Relaxed structures: Fm-3m KBr(100) on Fm-3m NdN(100)

5 cells of KBr(100) on 8 of NdN(100), with [031] along [001]; the film is strained by −0.6% and −0.6% in the plane and +0.4% along its normal. The learned potential PET-MAD placed the film on the substrate, for up to three pairs of terminations. DFT then relaxed up to 6 Å on each side of the interface, with the rest of the substrate held and the rest of the film rigid, and the same atoms of each slab alone.

The interface (30 Br, 30 K, 72 N and 72 Nd atoms), relaxed in r2SCAN+rVV10:
204
Lattice="7.2753 7.2753 0 -7.2753 7.2753 0 0 0 53.76" pbc="T T F"
Nd 0.001 0.001 6.61
Nd -3.636 3.639 6.61
Nd 0.001 3.639 6.61
Nd 3.639 3.639 6.61
Nd -3.636 7.277 6.61
Nd 0.001 7.277 6.61
Nd 3.639 7.277 6.61
Nd 0.002 10.914 6.61
N -1.821 5.45 6.728
N 1.816 5.45 6.728
N -5.459 9.088 6.728
N -1.821 9.088 6.728
N 1.816 9.088 6.728
N 5.454 9.088 6.728
N -1.821 12.726 6.728
N 1.816 12.726 6.728
N -0.002 0.002 9.104
N -3.639 3.64 9.104
N -0.002 3.64 9.104
N 3.636 3.64 9.104
N -3.639 7.277 9.104
N -0.002 7.277 9.104
N 3.636 7.278 9.104
N -0.001 10.915 9.104
Nd -1.817 1.819 9.206
Nd -5.455 5.456 9.206
Nd -1.817 5.456 9.206
Nd 1.82 5.456 9.206
Nd -5.455 9.094 9.206
Nd -1.817 9.094 9.206
Nd 1.82 9.094 9.206
Nd -1.817 12.732 9.206
Nd 0 0 11.867
N -1.819 1.819 11.867
N 1.819 1.819 11.867
Nd -3.638 3.638 11.867
Nd 0 3.638 11.867
Nd 3.638 3.638 11.867
N -5.457 5.457 11.867
N -1.819 5.457 11.867
N 1.819 5.457 11.867
N 5.457 5.457 11.867
Nd -3.638 7.275 11.867
Nd 0 7.275 11.867
Nd 3.638 7.275 11.867
N -1.819 9.094 11.867
N 1.819 9.094 11.867
Nd 0 10.913 11.867
N 0 0 14.439
Nd -1.819 1.819 14.439
Nd 1.819 1.819 14.439
N -3.638 3.638 14.439
N 0 3.638 14.439
N 3.638 3.638 14.439
Nd -5.457 5.457 14.439
Nd -1.819 5.457 14.439
Nd 1.819 5.457 14.439
Nd 5.457 5.457 14.439
N -3.638 7.275 14.439
N 0 7.275 14.439
N 3.638 7.275 14.439
Nd -1.819 9.094 14.439
Nd 1.819 9.094 14.439
N 0 10.913 14.439
Nd 0 0 17.011
N -1.819 1.819 17.011
N 1.819 1.819 17.011
Nd -3.638 3.638 17.011
Nd 0 3.638 17.011
Nd 3.638 3.638 17.011
N -5.457 5.457 17.011
N -1.819 5.457 17.011
N 1.819 5.457 17.011
N 5.457 5.457 17.011
Nd -3.638 7.275 17.011
Nd 0 7.275 17.011
Nd 3.638 7.275 17.011
N -1.819 9.094 17.011
N 1.819 9.094 17.011
Nd 0 10.913 17.011
N 0 0 19.583
Nd -1.819 1.819 19.583
Nd 1.819 1.819 19.583
N -3.638 3.638 19.583
N 0 3.638 19.583
N 3.638 3.638 19.583
Nd -5.457 5.457 19.583
Nd -1.819 5.457 19.583
Nd 1.819 5.457 19.583
Nd 5.457 5.457 19.583
N -3.638 7.275 19.583
N 0 7.275 19.583
N 3.638 7.275 19.583
Nd -1.819 9.094 19.583
Nd 1.819 9.094 19.583
N 0 10.913 19.583
Nd 0 0 22.156
N -1.819 1.819 22.156
N 1.819 1.819 22.156
Nd -3.638 3.638 22.156
Nd 0 3.638 22.156
Nd 3.638 3.638 22.156
N -5.457 5.457 22.156
N -1.819 5.457 22.156
N 1.819 5.457 22.156
N 5.457 5.457 22.156
Nd -3.638 7.275 22.156
Nd 0 7.275 22.156
Nd 3.638 7.275 22.156
N -1.819 9.094 22.156
N 1.819 9.094 22.156
Nd 0 10.913 22.156
Nd 1.827 1.832 24.719
Nd -5.443 5.447 24.718
Nd 5.444 9.102 24.721
Nd -1.829 12.719 24.72
N 0 0 24.753
N -3.636 3.638 24.797
N -0.019 3.648 24.785
N 3.637 3.638 24.797
Nd -1.807 5.474 24.769
Nd 1.8 5.466 24.772
N -3.628 7.296 24.784
N 0.002 7.276 24.805
N 3.628 7.256 24.786
Nd -1.8 9.083 24.768
Nd 1.81 9.074 24.77
N 0.02 10.903 24.785
N 1.758 1.849 27.109
N -5.426 5.512 27.106
Nd -7.273 7.272 27.135
N 5.422 9.041 27.112
N -1.771 12.698 27.11
Nd -3.636 3.639 27.226
Nd -0.02 3.595 27.248
N 1.78 5.405 27.214
N -1.875 5.498 27.208
Nd -3.676 7.296 27.24
Nd 3.679 7.254 27.25
N 1.871 9.065 27.21
N -1.786 9.151 27.205
Nd -3.635 10.91 27.226
Nd 0.022 10.95 27.241
Nd 0 7.276 27.356
Br -1.339 3.004 30.612
K 1.544 4.482 30.605
K -2.846 5.785 30.616
Br 4.33 5.986 30.619
Br 0 7.321 30.635
Br -4.31 8.679 30.619
K 2.848 8.856 30.61
K -1.527 10.177 30.619
Br 1.354 11.645 30.627
K 0.012 0.058 30.772
K -1.437 2.968 33.898
Br 1.474 4.412 33.898
Br -2.905 5.858 33.902
K 4.364 5.881 33.9
K 0.008 7.324 33.908
K -4.348 8.77 33.9
Br 2.92 8.791 33.9
Br -1.458 10.237 33.903
K 1.452 11.681 33.903
Br 0.008 0.05 33.957
K 0.009 0.048 37.181
Br -1.446 2.958 37.181
K 1.464 4.413 37.181
K -2.901 5.868 37.181
Br 4.374 5.868 37.181
Br 0.009 7.323 37.181
Br -4.357 8.778 37.181
K 2.919 8.778 37.181
K -1.446 10.233 37.181
Br 1.464 11.689 37.181
Br 0.009 0.048 40.466
K -1.446 2.958 40.466
Br 1.464 4.413 40.466
Br -2.901 5.868 40.466
K 4.374 5.868 40.466
K 0.009 7.323 40.466
K -4.357 8.778 40.466
Br 2.919 8.778 40.466
Br -1.446 10.233 40.466
K 1.464 11.689 40.466
Br -1.45 2.958 43.745
Br 4.37 5.869 43.745
Br 0.005 7.324 43.745
Br -4.36 8.779 43.745
Br 1.46 11.689 43.745
K 0.02 0.057 43.755
K 1.475 4.422 43.755
K -2.89 5.877 43.755
K 2.93 8.787 43.755
K -1.435 10.242 43.755
Br 0.009 0.048 47.034
K -1.445 2.959 47.018
Br 1.464 4.413 47.034
Br -2.901 5.868 47.034
K 4.375 5.869 47.018
K 0.01 7.324 47.018
K -4.355 8.779 47.018
Br 2.919 8.778 47.034
Br -1.446 10.233 47.034
K 1.465 11.689 47.018

The strained slab of Fm-3m KBr(100) alone (30 Br and 30 K atoms), relaxed in r2SCAN+rVV10:
60
Lattice="7.2753 7.2753 0 -7.2753 7.2753 0 0 0 30.24" pbc="T T F"
Br -1.444 2.961 6.913
K 1.473 4.414 6.938
K -2.896 5.865 6.938
Br 4.38 5.87 6.911
Br 0.014 7.327 6.914
Br -4.353 8.785 6.913
K 2.923 8.782 6.938
K -1.445 10.233 6.937
Br 1.47 11.694 6.911
K 0.014 0.049 6.952
Br 0.017 0.045 10.208
K -1.437 2.954 10.193
Br 1.471 4.41 10.206
Br -2.894 5.866 10.205
K 4.383 5.864 10.191
K 0.017 7.318 10.195
K -4.346 8.774 10.193
Br 2.927 8.775 10.206
Br -1.438 10.231 10.204
K 1.473 11.682 10.19
K 0.015 0.037 13.477
Br -1.44 2.947 13.477
K 1.47 4.403 13.477
K -2.895 5.858 13.477
Br 4.381 5.858 13.477
Br 0.015 7.313 13.477
Br -4.35 8.768 13.477
K 2.925 8.768 13.477
K -1.44 10.223 13.477
Br 1.47 11.678 13.477
Br 0.015 0.037 16.762
K -1.44 2.947 16.762
Br 1.47 4.403 16.762
Br -2.895 5.858 16.762
K 4.381 5.858 16.762
K 0.015 7.313 16.762
K -4.35 8.768 16.762
Br 2.925 8.768 16.762
Br -1.44 10.223 16.762
K 1.47 11.678 16.762
Br -1.443 2.948 20.041
Br 4.377 5.858 20.041
Br 0.011 7.313 20.041
Br -4.354 8.768 20.041
Br 1.467 11.678 20.041
K 0.027 0.046 20.05
K 1.482 4.411 20.05
K -2.883 5.866 20.05
K 2.937 8.776 20.05
K -1.428 10.232 20.05
Br 0.016 0.037 23.329
K -1.439 2.948 23.314
Br 1.471 4.402 23.329
Br -2.894 5.857 23.329
K 4.382 5.858 23.314
K 0.017 7.314 23.314
K -4.349 8.769 23.314
Br 2.926 8.768 23.329
Br -1.439 10.223 23.329
K 1.472 11.679 23.314
